Relaxed structures from a DFT study of Ga on Si's site at the I3 (T2) stacking fault on (0001) in Si (P63/mmc)

They can include metastable forms, forms that only their symmetry keeps from distorting, and reference structures, such as a clean host or a free molecule. Many lattices were held, and may come from another functional. Learned potentials proposed many of the starting structures, and made any amorphous part.

A periodic cell with the fault and a point defect at one site (1 Ga and 239 Si atoms, charge -1), relaxed in r2SCAN:
240
Lattice="11.487 -6.632 0 0 13.264 0 0 0 31.6319" pbc="T T T"
Si 5.744 -3.317 0.027
Si 9.572 -3.316 0.027
Si 0.004 0.002 0.027
Si 3.83 -0.012 0.028
Si 7.655 0.002 0.027
Si 1.905 3.321 0.028
Si 5.753 3.321 0.028
Si 9.573 3.316 0.027
Si 0 6.632 0.027
Si 3.829 6.628 0.027
Si 7.658 6.632 0.027
Si 1.914 9.947 0.027
Si 9.561 -3.315 2.398
Si 0.011 0.005 2.399
Si 3.83 -0.021 2.385
Si 7.648 0.006 2.399
Si 11.48 0.009 2.398
Si 1.897 3.326 2.385
Si 5.762 3.326 2.385
Si 9.585 3.318 2.398
Si 3.829 6.62 2.399
Si 7.665 6.641 2.398
Si 1.91 9.936 2.398
Si 5.748 9.936 2.398
Si 7.659 -4.422 3.189
Si 11.481 -4.405 3.178
Si 5.733 -1.119 3.178
Si 9.566 -1.102 3.184
Ga 3.829 2.21 3.198
Si 7.665 2.228 3.178
Si 1.897 5.523 3.178
Si 5.761 5.524 3.178
Si 9.579 5.531 3.184
Si 0 8.842 3.189
Si 3.829 8.835 3.184
Si 1.926 12.144 3.178
Si 7.658 -4.421 5.558
Si 1.924 -1.1 5.552
Si 5.735 -1.1 5.552
Si 9.572 -1.104 5.556
Si 0.009 2.216 5.552
Si 3.829 2.21 5.584
Si 7.649 2.216 5.552
Si 1.915 5.516 5.552
Si 5.743 5.516 5.552
Si 9.574 5.528 5.556
Si 0 8.843 5.558
Si 3.829 8.841 5.556
Si 0.004 0.002 6.349
Si 7.654 0.002 6.349
Si 3.829 6.627 6.349
Si 5.743 -3.311 6.352
Si 9.577 -3.318 6.352
Si 3.829 0.01 6.374
Si 1.924 3.31 6.374
Si 5.734 3.31 6.374
Si 9.568 3.314 6.352
Si 0.004 6.629 6.352
Si 7.654 6.629 6.352
Si 1.915 9.953 6.352
Si 5.743 -3.316 8.723
Si 9.573 -3.316 8.723
Si 0.002 0.001 8.721
Si 3.829 -0.009 8.736
Si 7.656 0.001 8.721
Si 1.907 3.32 8.736
Si 5.751 3.32 8.736
Si 9.572 3.316 8.723
Si 0 6.632 8.723
Si 3.829 6.629 8.721
Si 7.658 6.631 8.723
Si 1.915 9.948 8.723
Si 7.658 -4.422 9.521
Si 11.484 -4.422 9.53
Si 5.746 -1.107 9.53
Si 9.571 -1.105 9.521
Si 3.829 2.211 9.524
Si 7.661 2.21 9.53
Si 1.914 5.529 9.53
Si 5.744 5.529 9.53
Si 9.574 5.528 9.522
Si 0 8.843 9.521
Si 3.829 8.841 9.521
Si 1.913 12.157 9.53
Si 7.658 -4.421 11.893
Si 11.485 -4.423 11.898
Si 5.746 -1.107 11.898
Si 9.573 -1.105 11.893
Si 3.829 2.211 11.893
Si 7.66 2.209 11.898
Si 1.915 5.529 11.898
Si 5.743 5.529 11.898
Si 9.573 5.527 11.893
Si 0 8.843 11.893
Si 3.829 8.843 11.893
Si 1.913 12.158 11.898
Si 5.744 -3.317 12.691
Si 9.571 -3.316 12.691
Si 3.829 0 12.69
Si 7.659 -0.001 12.694
Si 1.914 3.316 12.69
Si 5.744 3.316 12.69
Si 9.574 3.316 12.691
Si -0.001 6.633 12.691
Si 3.829 6.633 12.694
Si 7.659 6.633 12.691
Si 11.486 6.631 12.694
Si 1.914 9.947 12.691
Si 5.744 -3.317 15.042
Si 9.572 -3.315 15.042
Si 0 0 15.044
Si 3.829 0 15.041
Si 7.659 0 15.044
Si 1.915 3.317 15.041
Si 5.744 3.316 15.041
Si 9.574 3.317 15.042
Si 0 6.633 15.042
Si 3.83 6.633 15.044
Si 7.659 6.633 15.042
Si 1.915 9.947 15.042
Si 9.573 -5.526 15.838
Si 3.829 -2.211 15.837
Si 7.658 -2.211 15.839
Si 1.915 1.106 15.836
Si 5.744 1.106 15.837
Si 9.573 1.106 15.838
Si 0 4.422 15.837
Si 3.829 4.421 15.837
Si 7.658 4.422 15.837
Si 1.914 7.737 15.838
Si 5.744 7.737 15.839
Si 0.001 11.053 15.838
Si 9.573 -5.526 18.21
Si 3.829 -2.211 18.209
Si 7.658 -2.21 18.21
Si 1.915 1.106 18.208
Si 5.744 1.106 18.209
Si 9.573 1.106 18.21
Si 0 4.422 18.209
Si 3.829 4.421 18.209
Si 7.658 4.422 18.209
Si 1.915 7.737 18.21
Si 5.744 7.737 18.21
Si 0 11.053 18.21
Si 5.744 -3.316 19.005
Si 9.573 -3.316 19.005
Si 0.001 0.001 19.005
Si 3.829 0 19.004
Si 7.658 0.001 19.005
Si 1.915 3.316 19.004
Si 5.744 3.316 19.004
Si 9.573 3.316 19.005
Si 0 6.632 19.005
Si 3.829 6.632 19.005
Si 7.659 6.632 19.005
Si 1.915 9.948 19.005
Si 5.743 -3.316 21.355
Si 9.573 -3.316 21.355
Si 0 0 21.355
Si 3.829 0 21.355
Si 7.657 0 21.355
Si 1.915 3.316 21.355
Si 5.743 3.316 21.355
Si 9.572 3.316 21.355
Si 0 6.632 21.355
Si 3.829 6.631 21.355
Si 7.658 6.632 21.355
Si 1.915 9.948 21.355
Si 9.573 5.527 22.15
Si 7.658 -4.421 22.15
Si 1.915 -1.105 22.151
Si 5.743 -1.105 22.152
Si 9.572 -1.105 22.15
Si 0 2.211 22.151
Si 3.829 2.211 22.152
Si 7.658 2.211 22.151
Si 1.914 5.526 22.151
Si 5.744 5.526 22.151
Si 0 8.843 22.15
Si 3.829 8.843 22.15
Si 7.658 -4.421 24.52
Si 1.916 -1.105 24.521
Si 5.743 -1.105 24.522
Si 9.573 -1.105 24.519
Si 0.001 2.211 24.522
Si 3.829 2.211 24.522
Si 7.658 2.211 24.522
Si 1.915 5.526 24.522
Si 5.744 5.526 24.522
Si 9.573 5.527 24.519
Si 0 8.843 24.52
Si 3.829 8.843 24.519
Si 5.743 -3.317 25.32
Si 9.572 -3.315 25.32
Si 0 0 25.32
Si 3.829 0 25.324
Si 7.659 0 25.32
Si 1.915 3.316 25.324
Si 5.743 3.316 25.324
Si 9.573 3.317 25.32
Si -0.001 6.632 25.32
Si 3.829 6.632 25.32
Si 7.659 6.632 25.32
Si 1.915 9.947 25.32
Si 5.743 -3.317 27.689
Si 9.572 -3.316 27.689
Si 3.829 0.002 27.693
Si 7.66 -0.001 27.687
Si 1.917 3.314 27.693
Si 5.742 3.315 27.693
Si 9.573 3.317 27.689
Si 0 6.632 27.689
Si 3.829 6.633 27.687
Si 7.659 6.632 27.689
Si 1.915 9.947 27.688
Si -0.001 13.263 27.687
Si 7.658 -4.421 28.49
Si 11.485 -4.423 28.487
Si 5.746 -1.107 28.487
Si 9.573 -1.105 28.491
Si 3.83 2.21 28.504
Si 7.661 2.21 28.487
Si 1.915 5.529 28.487
Si 5.744 5.529 28.487
Si 9.573 5.527 28.491
Si 0 8.843 28.489
Si 3.829 8.843 28.491
Si 1.913 12.157 28.487
Si 7.659 -4.422 30.859
Si 1.917 -1.106 30.854
Si 5.743 -1.107 30.854
Si 9.571 -1.104 30.862
Si 0 2.212 30.854
Si 3.829 2.21 30.875
Si 7.659 2.212 30.854
Si 1.913 5.525 30.854
Si 5.745 5.525 30.854
Si 9.575 5.528 30.862
Si 0 8.843 30.859
Si 3.829 8.84 30.862

A periodic cell with the fault and a point defect at one site (1 Ga and 239 Si atoms, charge -1), relaxed in r2SCAN:
240
Lattice="11.487 -6.632 0 0 13.264 0 0 0 31.6319" pbc="T T T"
Si 5.75 -3.32 0.016
Si 9.584 -3.302 0.01
Ga 0.001 0.001 0.028
Si 3.836 -0.017 0.01
Si 7.658 0 0.021
Si 1.904 3.331 0.01
Si 5.737 3.312 0.016
Si 9.555 3.319 0.01
Si 0 6.64 0.016
Si 3.83 6.632 0.021
Si 7.652 6.616 0.01
Si 1.933 9.951 0.01
Si 5.745 -3.317 2.388
Si 9.582 -3.321 2.384
Si 0 0.001 2.415
Si 3.821 -0.005 2.384
Si 7.658 0 2.39
Si 1.906 3.311 2.384
Si 5.742 3.316 2.388
Si 9.573 3.327 2.384
Si 0 6.634 2.388
Si 3.829 6.632 2.39
Si 7.667 6.627 2.384
Si 1.915 9.959 2.384
Si 7.662 -4.423 3.181
Si 1.906 -1.1 3.205
Si 5.74 -1.103 3.184
Si 9.573 -1.11 3.184
Si 0.001 2.201 3.205
Si 3.826 2.209 3.181
Si 7.663 2.214 3.184
Si 1.915 5.522 3.184
Si 5.749 5.529 3.184
Si 9.582 5.533 3.205
Si 0 8.848 3.181
Si 3.825 8.846 3.184
Si 7.661 -4.422 5.553
Si 1.922 -1.109 5.567
Si 5.744 -1.105 5.555
Si 9.573 -1.105 5.555
Si 0.001 2.22 5.567
Si 3.827 2.21 5.553
Si 7.658 2.211 5.555
Si 1.915 5.527 5.555
Si 5.744 5.527 5.555
Si 9.566 5.523 5.567
Si 0 8.846 5.553
Si 3.829 8.843 5.555
Si 5.745 -3.317 6.354
Si 9.571 -3.314 6.362
Si 0.001 0.001 6.356
Si 3.832 0.001 6.362
Si 7.658 0 6.354
Si 1.917 3.318 6.362
Si 5.742 3.315 6.354
Si 9.572 3.314 6.362
Si 0 6.634 6.354
Si 3.829 6.632 6.354
Si 7.656 6.633 6.361
Si 1.915 9.946 6.362
Si 5.744 -3.316 8.724
Si 9.571 -3.315 8.729
Si 0 0 8.724
Si 3.831 0.001 8.729
Si 7.658 0 8.724
Si 1.917 3.317 8.729
Si 5.744 3.316 8.724
Si 9.573 3.314 8.729
Si 0 6.632 8.724
Si 3.829 6.632 8.724
Si 7.656 6.633 8.729
Si 1.915 9.946 8.729
Si 7.657 -4.42 9.528
Si 1.915 -1.105 9.525
Si 5.745 -1.106 9.526
Si 9.573 -1.104 9.526
Si 0 2.211 9.525
Si 3.831 2.212 9.529
Si 7.657 2.21 9.526
Si 1.915 5.528 9.526
Si 5.743 5.526 9.526
Si 9.573 5.527 9.525
Si 0 8.841 9.529
Si 3.83 8.842 9.526
Si 7.657 -4.421 11.898
Si 1.915 -1.106 11.895
Si 5.744 -1.106 11.897
Si 9.573 -1.105 11.896
Si 0 2.211 11.895
Si 3.83 2.211 11.898
Si 7.657 2.21 11.896
Si 1.914 5.527 11.896
Si 5.743 5.526 11.896
Si 9.572 5.526 11.895
Si 0 8.842 11.898
Si 3.83 8.842 11.897
Si 5.743 -3.316 12.694
Si 9.573 -3.316 12.692
Si 0 0 12.691
Si 3.829 -0.001 12.692
Si 7.658 0 12.693
Si 1.914 3.316 12.692
Si 5.744 3.316 12.694
Si 9.572 3.316 12.692
Si 0 6.632 12.694
Si 3.829 6.632 12.693
Si 7.658 6.631 12.692
Si 1.915 9.948 12.692
Si 5.743 -3.316 15.044
Si 9.573 -3.316 15.042
Si 0 0 15.042
Si 3.829 0 15.043
Si 7.658 0 15.043
Si 1.914 3.316 15.042
Si 5.744 3.316 15.044
Si 9.572 3.316 15.042
Si 0 6.632 15.044
Si 3.829 6.632 15.043
Si 7.658 6.632 15.042
Si 1.915 9.948 15.043
Si 9.572 -5.527 15.838
Si 3.829 -2.211 15.839
Si 7.658 -2.211 15.838
Si 1.914 1.105 15.838
Si 5.743 1.105 15.838
Si 9.572 1.106 15.838
Si 0 4.421 15.838
Si 3.829 4.421 15.838
Si 7.658 4.421 15.838
Si 1.915 7.737 15.838
Si 5.744 7.737 15.838
Si 0 11.053 15.838
Si 9.573 -5.527 18.21
Si 3.829 -2.21 18.21
Si 7.658 -2.211 18.21
Si 1.914 1.105 18.21
Si 5.743 1.105 18.21
Si 9.572 1.106 18.21
Si 0 4.421 18.21
Si 3.829 4.421 18.21
Si 7.658 4.421 18.21
Si 1.915 7.738 18.21
Si 5.744 7.737 18.21
Si 0 11.053 18.21
Si 5.743 -3.316 19.004
Si 9.573 -3.316 19.006
Si 0 0 19.006
Si 3.829 0 19.006
Si 7.658 0 19.005
Si 1.914 3.316 19.006
Si 5.744 3.316 19.004
Si 9.573 3.316 19.006
Si 0 6.632 19.004
Si 3.829 6.632 19.005
Si 7.658 6.632 19.006
Si 1.915 9.948 19.006
Si 5.743 -3.316 21.354
Si 9.573 -3.316 21.356
Si 0 0 21.357
Si 3.828 -0.001 21.357
Si 7.658 0 21.355
Si 1.914 3.316 21.357
Si 5.744 3.316 21.354
Si 9.572 3.317 21.356
Si 0 6.632 21.354
Si 3.829 6.632 21.355
Si 7.658 6.631 21.357
Si 1.915 9.949 21.357
Si 7.658 -4.421 22.15
Si 0 8.842 22.15
Si 1.914 -1.105 22.154
Si 5.744 -1.106 22.151
Si 9.573 -1.105 22.151
Si 0 2.21 22.155
Si 3.83 2.211 22.15
Si 7.658 2.211 22.151
Si 1.914 5.527 22.151
Si 5.743 5.526 22.151
Si 9.573 5.527 22.155
Si 3.83 8.843 22.151
Si 7.657 -4.42 24.519
Si 1.913 -1.104 24.525
Si 5.745 -1.106 24.521
Si 9.573 -1.104 24.521
Si 0 2.209 24.525
Si 3.831 2.212 24.519
Si 7.658 2.211 24.521
Si 1.915 5.528 24.521
Si 5.743 5.526 24.521
Si 9.575 5.528 24.526
Si 0.001 8.841 24.519
Si 3.83 8.842 24.521
Si 5.744 -3.316 25.323
Si 9.57 -3.314 25.319
Si 0 0 25.335
Si 3.831 0.001 25.319
Si 7.658 0 25.321
Si 1.917 3.317 25.319
Si 5.744 3.316 25.323
Si 9.573 3.314 25.319
Si 0 6.632 25.323
Si 3.829 6.632 25.321
Si 7.656 6.633 25.319
Si 1.915 9.945 25.319
Si 5.746 -3.317 27.693
Si 9.574 -3.315 27.686
Si 0.001 0 27.706
Si 3.83 -0.002 27.685
Si 7.658 0 27.691
Si 1.913 3.317 27.686
Si 5.742 3.315 27.693
Si 9.571 3.317 27.686
Si 0 6.635 27.693
Si 3.829 6.632 27.691
Si 7.659 6.63 27.686
Si 1.917 9.949 27.685
Si 7.662 -4.423 28.49
Si 1.925 -1.111 28.491
Si 5.745 -1.105 28.49
Si 9.572 -1.105 28.49
Si 0.001 2.222 28.491
Si 3.826 2.209 28.49
Si 7.659 2.21 28.49
Si 1.915 5.527 28.49
Si 5.744 5.527 28.49
Si 9.563 5.521 28.492
Si 0.001 8.847 28.49
Si 3.829 8.842 28.49
Si 1.934 -1.115 30.849
Si 0.001 2.233 30.848
Si 9.555 5.517 30.849
Si 7.669 -4.427 30.863
Si 5.756 -1.107 30.861
Si 9.568 -1.094 30.861
Si 3.819 2.205 30.863
Si 7.651 2.201 30.861
Si 1.92 5.539 30.861
Si 5.732 5.525 30.861
Si 3.837 8.833 30.861
Si 0.001 8.855 30.863
